Relaxed structures: Pm-3m CuAu3(110) on F-43m SiGe(110)

1 cell of CuAu3(110) on 1 of SiGe(110), with [001] along [1-10]; the film is strained by −2.2% and −2.2% in the plane and +3.5% along its normal. The learned potential PET-MAD placed the film on the substrate, for up to three pairs of terminations. DFT then relaxed up to 6 Å on each side of the interface, with the rest of the substrate held and the rest of the film rigid, and the same atoms of each slab alone.

The interface (15 Au, 5 Cu, 12 Ge, 2 H and 12 Si atoms), relaxed in r2SCAN+rVV10:
46
Lattice="3.9106 0 0 0 5.5305 0 0 0 51.2" pbc="T T F"
H 0.014 0.519 6.627
H 1.962 3.64 6.597
Si 0.007 1.399 7.834
Ge 1.963 2.748 7.849
Ge 0.007 0.002 9.769
Si 1.961 4.153 9.769
Si 0.003 1.384 11.722
Ge 1.959 2.767 11.724
Ge 0 0 13.678
Si 1.955 4.148 13.678
Si 0 1.383 15.633
Ge 1.955 2.765 15.633
Ge 0 0 17.588
Si 1.955 4.148 17.588
Si 0 1.383 19.544
Ge 1.955 2.765 19.544
Ge 0 0 21.499
Si 1.955 4.148 21.499
Si 0 1.383 23.454
Ge 1.955 2.765 23.454
Si 1.935 4.143 25.412
Ge 3.888 5.524 25.407
Si 3.866 1.37 27.373
Ge 1.925 2.764 27.376
Ge 3.883 5.484 29.336
Si 1.903 4.055 29.439
Au 0.875 2.151 30.55
Au 2.873 0.493 31.715
Cu 2.795 3.336 31.801
Au 0.902 4.59 33.147
Au 0.921 1.797 33.368
Cu 2.859 0.481 34.67
Au 2.884 3.296 34.682
Au 0.929 4.695 36.139
Au 0.934 1.937 36.214
Au 2.894 0.516 37.622
Cu 2.894 3.281 37.622
Au 0.938 1.898 39.085
Au 0.938 4.663 39.085
Cu 2.893 0.469 40.537
Au 2.894 3.312 40.552
Au 0.937 1.774 41.887
Au 0.938 4.572 42.185
Cu 2.895 3.268 43.359
Au 2.893 0.473 43.544
Au 0.939 2.17 44.63

The strained slab of Pm-3m CuAu3(110) alone (15 Au and 5 Cu atoms), relaxed in r2SCAN+rVV10:
20
Lattice="3.9106 0 0 0 5.5305 0 0 0 28" pbc="T T F"
Au 0.874 2.146 7.005
Au 2.829 0.468 8.081
Cu 2.829 3.261 8.266
Au 0.874 4.57 9.436
Au 0.873 1.769 9.747
Au 2.829 3.317 11.049
Cu 2.828 0.485 11.077
Au 0.873 4.693 12.515
Au 0.873 1.937 12.568
Au 2.828 0.519 13.992
Cu 2.828 3.284 13.992
Au 0.873 1.902 15.455
Au 0.873 4.667 15.455
Cu 2.828 0.472 16.907
Au 2.829 3.315 16.922
Au 0.872 1.778 18.257
Au 0.873 4.576 18.555
Cu 2.829 3.271 19.729
Au 2.828 0.477 19.913
Au 0.874 2.174 20.999

The interface (15 Au, 5 Cu, 12 Ge, 2 H and 12 Si atoms), relaxed in r2SCAN+rVV10:
46
Lattice="3.9106 0 0 0 5.5305 0 0 0 51.2" pbc="T T F"
H 0.014 0.519 6.837
H 1.962 3.64 6.807
Si 0.007 1.399 8.044
Ge 1.963 2.748 8.059
Ge 0.007 0.002 9.979
Si 1.961 4.153 9.979
Si 0.003 1.384 11.932
Ge 1.959 2.767 11.934
Ge 0 0 13.888
Si 1.955 4.148 13.888
Si 0 1.383 15.843
Ge 1.955 2.765 15.843
Ge 0 0 17.798
Si 1.955 4.148 17.798
Si 0 1.383 19.754
Ge 1.955 2.765 19.754
Ge 0 0 21.709
Si 1.955 4.148 21.709
Si 0 1.383 23.664
Ge 1.955 2.765 23.664
Si 1.953 4.161 25.599
Ge 3.909 0.011 25.651
Ge 1.952 2.741 27.511
Si 3.907 1.373 27.647
Si 1.95 4.086 29.466
Ge 3.904 0.019 29.649
Au 1.931 2.5 31.228
Cu 1.932 5.372 31.42
Au 3.888 1.072 32.665
Au 3.885 3.817 32.775
Cu 1.93 2.458 34.154
Au 1.93 5.259 34.208
Au 3.885 1.118 35.626
Au 3.886 3.877 35.656
Au 1.93 2.489 37.107
Cu 1.93 5.255 37.107
Au 3.885 1.107 38.57
Au 3.885 3.872 38.57
Cu 1.93 2.492 40.025
Au 1.931 5.255 40.043
Au 3.885 1.115 41.479
Au 3.886 3.865 41.48
Au 1.931 2.488 43
Cu 1.93 5.256 43.049
Au 3.886 1.064 44.388
Au 3.887 3.915 44.383

The strained slab of Pm-3m CuAu3(110) alone (15 Au and 5 Cu atoms), relaxed in r2SCAN+rVV10:
20
Lattice="3.9106 0 0 0 5.5305 0 0 0 26.88" pbc="T T F"
Au 1.929 2.474 6.958
Cu 1.929 5.239 7.134
Au 3.884 1.083 8.257
Au 3.884 3.864 8.257
Cu 1.929 2.474 9.762
Au 1.929 5.239 9.793
Au 3.884 1.098 11.213
Au 3.884 3.85 11.213
Au 1.929 2.475 12.684
Cu 1.929 5.24 12.684
Au 3.884 1.092 14.147
Au 3.884 3.857 14.147
Cu 1.929 2.477 15.602
Au 1.93 5.241 15.62
Au 3.884 1.1 17.056
Au 3.885 3.851 17.057
Au 1.93 2.474 18.577
Cu 1.929 5.242 18.626
Au 3.885 1.049 19.964
Au 3.886 3.901 19.96

The interface (15 Au, 5 Cu, 12 Ge, 2 H and 12 Si atoms), relaxed in r2SCAN+rVV10:
46
Lattice="3.9106 0 0 0 5.5305 0 0 0 51.2" pbc="T T F"
H 0.014 0.519 6.694
H 1.962 3.64 6.664
Si 0.007 1.399 7.901
Ge 1.963 2.748 7.916
Ge 0.007 0.002 9.836
Si 1.961 4.153 9.835
Si 0.003 1.384 11.789
Ge 1.959 2.767 11.791
Ge 0 0 13.745
Si 1.955 4.148 13.745
Si 0 1.383 15.7
Ge 1.955 2.765 15.7
Ge 0 0 17.655
Si 1.955 4.148 17.655
Si 0 1.383 19.611
Ge 1.955 2.765 19.611
Ge 0 0 21.566
Si 1.955 4.148 21.566
Si 0 1.383 23.521
Ge 1.955 2.765 23.521
Ge 3.898 0.01 25.486
Si 1.942 4.161 25.481
Si 3.886 1.413 27.443
Ge 1.933 2.771 27.425
Ge 3.866 5.491 29.312
Si 1.913 4.129 29.409
Au 1.371 0.241 31.443
Au 1.502 2.985 31.433
Au 3.406 1.574 32.912
Cu 3.384 4.363 32.916
Au 1.451 2.951 34.329
Au 1.46 0.183 34.368
Cu 3.41 1.558 35.794
Au 3.422 4.306 35.797
Au 1.471 0.154 37.255
Au 1.471 2.919 37.255
Au 3.426 1.537 38.718
Cu 3.426 4.302 38.718
Au 1.47 0.158 40.178
Au 1.47 2.914 40.179
Cu 3.42 1.538 41.623
Au 3.426 4.301 41.596
Au 1.471 0.149 43.165
Au 1.47 2.926 43.169
Cu 3.427 4.304 44.271
Au 3.427 1.536 44.487

The strained slab of Pm-3m CuAu3(110) alone (15 Au and 5 Cu atoms), relaxed in r2SCAN+rVV10:
20
Lattice="3.9106 0 0 0 5.5305 0 0 0 26.88" pbc="T T F"
Au 1.418 0.183 6.951
Au 1.418 3.039 6.951
Au 3.374 1.611 8.332
Cu 3.374 4.377 8.282
Au 1.419 0.232 9.822
Au 1.419 2.99 9.822
Au 3.374 4.377 11.245
Cu 3.374 1.612 11.251
Au 1.419 0.228 12.733
Au 1.419 2.994 12.733
Au 3.374 1.611 14.196
Cu 3.374 4.376 14.196
Au 1.418 0.232 15.656
Au 1.418 2.988 15.657
Cu 3.368 1.612 17.102
Au 3.374 4.375 17.074
Au 1.419 0.224 18.643
Au 1.418 3 18.647
Cu 3.375 4.378 19.749
Au 3.375 1.611 19.965
